Relaxed surfaces of Ca6BaPd3O12 (C2)

Miller indices refer to the conventional cell with roughly a = 9.3 Å, b = 9.5 Å, c = 6.6 Å, beta = 91.1°. A slab's termination, or an adsorbate's site, needn't be the most stable one. Unless it was free, the lattice is the bulk crystal's, which may come from another functional.

A (11-1) slab (3 Ba, 18 Ca, 36 O and 9 Pd atoms), relaxed in r2SCAN with the first 22 atoms held:
66
Lattice="6.6537 0 0 -0.2124 9.2418 0 0 0 28.728" pbc="T T F"
Ca 3.966 1.712 12.611
Ba 5.782 5.064 12.672
O 5.911 9.115 12.687
O 3.589 6.872 12.764
Ca 1.428 8.079 13.072
O 5.995 2.653 13.214
O 3.367 3.973 13.489
O 1.802 1.318 13.613
O 1.217 5.871 13.739
Pd 6.554 1.062 14.242
Pd 3.076 5.777 14.401
Ca 4.797 7.979 14.383
Pd 1.989 3.07 14.671
O 4.629 0.951 14.892
O 4.985 5.761 15.15
O 0.254 8.593 15.223
O 2.808 7.452 15.468
Ca 4.887 3.352 15.595
O 0.532 2.222 15.799
O 2.474 4.614 15.939
Ca 2.482 0.425 16.117
Ca 0.551 6.3 16.066
Ba 5.847 0.531 7.88
O 5.957 4.702 8.012
O 3.659 2.385 8.084
Ca 4.057 6.391 8.212
Ca 1.606 3.563 8.603
O 5.922 7.498 8.717
O 3.339 8.61 8.793
O 1.874 5.905 8.988
O 1.196 1.407 9.065
Pd 3.143 1.228 9.625
Ca 4.937 3.437 9.607
Pd -0.107 5.797 9.556
Pd 1.992 7.729 9.992
O 5.085 1.201 10.324
O 4.635 5.676 10.259
O 0.38 4.051 10.524
O 2.913 2.911 10.715
Ca 4.857 8.097 10.866
O 2.587 0.067 11.232
O 0.573 6.891 11.163
Ca 0.673 1.734 11.332
Ca 2.392 5.152 11.436
Ba 5.86 0.393 17.323
Ca 3.835 6.211 17.291
O 5.934 4.396 17.446
O 3.776 2.149 17.486
Ca 1.505 3.368 17.683
O 5.843 7.191 17.959
O 1.408 1.135 18.33
O 3.29 8.47 18.279
O 1.623 5.813 18.363
Pd 6.357 5.592 19.01
Pd 3.223 1.053 19.134
Ca 4.85 3.285 19.247
Pd 1.813 7.623 19.437
O 4.399 5.551 19.63
O 5.222 0.983 19.877
O 2.777 2.807 20.031
O 0.276 3.861 19.973
Ca 4.821 7.858 20.041
Ca 0.77 1.621 20.445
Ca 2.195 4.96 20.445
O 0.333 6.785 20.525
O 2.235 9.185 20.617

A (10-1) slab (4 Ba, 24 Ca, 48 O and 12 Pd atoms), relaxed in r2SCAN:
88
Lattice="9.4712 0 0 0 11.265 0 0 0 27.1512" pbc="T T F"
O 3.32 7.706 8.142
O 1.736 2.298 8.419
O 1.48 5.279 8.466
O 3.586 11.115 8.467
Ca 2.352 9.424 9.138
Ba 5.44 3.77 9.206
Ca 5.127 7.545 9.416
Ca 9.215 1.845 9.484
Pd 2.433 6.627 9.539
O 0.782 11.111 9.546
O 0.636 7.798 9.598
Pd 2.503 0.961 9.692
Pd 1.756 3.783 9.715
O 4.103 5.604 9.687
Ca 8.687 9.558 9.752
Ca 9.117 5.713 9.971
Ca 5.175 11.22 10.005
O 4.19 1.964 10.095
O 7.575 0.461 10.424
O 6.768 6.183 10.576
O 6.439 9.196 10.585
O 8.049 3.603 10.662
O 3.419 7.945 10.865
O 1.469 2.174 11.093
O 1.751 5.348 11.075
O 3.015 10.931 11.188
Ca 6.996 2.04 12.024
O 5.413 3.769 11.994
Ca 3.987 5.687 12.011
Pd 6.572 7.654 11.977
O 8.942 9.56 11.958
Pd 7.2 10.507 12.017
Ca 0.905 0.106 12.113
Pd 7.183 4.82 12.07
O 5.463 0.259 12.277
Ca 3.64 2.004 12.329
Ba 1.095 7.668 12.251
O 8.898 5.742 12.404
Ca 0.729 3.822 12.6
Ca 4.024 9.455 12.572
O 8.136 0.457 13.319
O 6.302 6.132 13.31
O 6.548 9.139 13.37
O 7.68 3.61 13.598
O 2.944 4.148 13.553
O 1.566 1.625 13.841
O 3.4 7.301 13.832
O 1.812 9.883 13.781
Ca 5.465 3.936 14.552
Ca 8.759 9.567 14.58
O 4.162 2.016 14.747
Ca 8.376 5.754 14.822
Ba 5.83 0.09 14.9
O 0.728 7.498 14.875
Ca 5.641 7.652 15.038
Ca 8.722 2.07 15.14
Pd 2.447 2.937 15.082
Ca 2.261 5.718 15.127
Pd 2.465 8.516 15.134
Pd 1.836 0.104 15.175
O 0.678 3.988 15.157
O 4.206 9.463 15.193
O 7.75 8.092 15.963
O 6.486 2.409 16.076
O 6.205 5.583 16.058
O 8.154 11.077 16.286
O 3.313 4.155 16.489
O 2.032 1.575 16.575
O 1.703 9.826 16.566
O 2.839 7.297 16.727
O 8.926 5.793 17.056
Ca 0.439 7.802 17.146
Ca 4.382 2.044 17.181
Pd 6.491 3.974 17.437
Ca 3.951 9.465 17.399
O 8.838 2.154 17.465
Pd 7.239 6.796 17.459
Pd 7.169 1.13 17.612
O 5.518 7.912 17.605
O 5.372 11.225 17.553
Ca 0.391 0.212 17.735
Ca 4.48 5.913 17.667
Ba 0.704 3.988 17.945
Ca 7.087 9.599 18.013
O 6.216 2.478 18.686
O 6.472 5.459 18.732
O 8.322 7.907 18.684
O 8.056 0.051 19.009

A (010) slab (3 Ba, 18 Ca, 36 O and 9 Pd atoms), relaxed in r2SCAN with the first 22 atoms held:
66
Lattice="6.546 0 0 0.2545 9.3443 0 0 0 28.7295" pbc="T T F"
O 5.259 1.371 12.636
O 1.542 7.974 12.636
Ca 0.932 2.938 12.684
Ca 5.869 6.406 12.684
Ca 3.273 0 13.106
O 5.311 4.031 13.342
O 1.49 5.313 13.342
O 2.947 2.475 13.844
O 3.853 6.869 13.844
Pd 4.883 2.306 14.334
Pd 1.918 7.038 14.334
Ca 3.4 4.672 14.458
Pd 0 0 15.038
O 0.25 2.012 14.982
O 6.55 7.333 14.982
O 4.572 0.532 15.248
O 2.229 8.812 15.248
Ba 0.127 4.672 15.754
Ca 2.464 1.678 16.094
O 4.391 3.276 16.074
O 2.41 6.068 16.074
Ca 4.337 7.667 16.094
O 1.391 3.612 8.033
O 5.41 5.732 8.033
Ca 6.098 2.314 8.145
Ca 0.703 7.03 8.145
O 1.251 0.824 8.644
Ca 3.4 4.672 8.555
O 5.549 8.52 8.644
O 3.855 2.366 9.038
O 2.945 6.978 9.038
Ca 3.273 0 9.359
Pd 1.881 2.465 9.609
Pd 4.919 6.88 9.609
O 6.536 2.673 10.379
Pd 0.127 4.672 10.429
O 0.265 6.672 10.379
O 2.133 4.183 10.67
O 4.668 5.161 10.67
Ba 0 0 10.929
O 2.39 1.344 11.256
O 4.411 8.001 11.256
Ca 4.188 2.961 11.378
Ca 2.613 6.384 11.378
Ca 5.764 1.724 17.382
O 1.277 3.212 17.389
O 5.523 6.132 17.389
Ca 1.036 7.62 17.382
Ca 3.4 4.672 17.72
O 1.274 0.584 18.27
O 5.527 8.76 18.27
O 3.607 2.203 18.492
O 3.193 7.141 18.492
Pd 1.71 2.356 19.127
Pd 5.091 6.989 19.127
Ca 3.273 0 19.253
O 6.307 2.612 19.821
O 0.494 6.732 19.821
O 2.107 4.194 19.911
Pd 0.127 4.672 19.926
O 4.694 5.15 19.911
Ca 4.082 3.041 20.514
Ca 2.718 6.303 20.514
Ba 0 0 20.618
O 2.38 1.421 20.816
O 4.42 7.923 20.816

A (001) slab (2 Ba, 12 Ca, 24 O and 6 Pd atoms), relaxed in r2SCAN with the first 16 atoms held:
44
Lattice="6.6537 0 0 -0.0873 6.6531 0 0 0 28.2312" pbc="T T F"
Pd 6.592 3.452 11.867
O 4.667 2.914 12.247
O 6.033 5.304 12.268
Ca 2.52 1.675 12.741
O 3.405 6.042 13.396
Ba 5.907 0.737 13.592
Pd 2.027 4.567 13.592
O 0.57 3.169 13.788
Ca 4.925 4.112 14.444
O 1.342 0.551 14.916
O 3.714 1.949 14.937
Pd 3.201 0.016 15.318
O 2.512 4.759 15.58
O 5.023 6.128 15.836
Ca 1.553 2.583 16.009
O 6.037 3.587 16.471
Ca 4.638 4.235 8.294
O 1.357 0.751 8.545
O 3.757 2.199 8.601
Pd 3.199 0.25 8.866
O 2.638 4.952 9.063
O 5.041 6.216 9.267
Ca 1.725 2.755 9.529
O 6.198 3.711 9.884
Ca 5.197 1.632 10.223
Ca 0.639 5.922 10.201
O 3.152 0.535 10.777
Ca 3.955 5.067 11.256
O 0.562 1.559 11.393
O 1.835 4.075 11.622
Ca 4.962 1.585 16.849
Ca 0.599 5.848 16.851
O 2.926 0.473 17.219
Ca 3.948 4.971 17.787
O 0.357 1.416 18.001
O 1.769 3.97 18.157
Pd 6.494 3.334 18.478
O 4.6 2.646 18.829
O 5.982 5.273 18.759
Ca 2.426 1.665 19.11
Pd 1.945 4.665 20.036
O 3.1 6.28 19.97
Ba 5.698 0.542 20.219
O 0.736 3.035 20.288
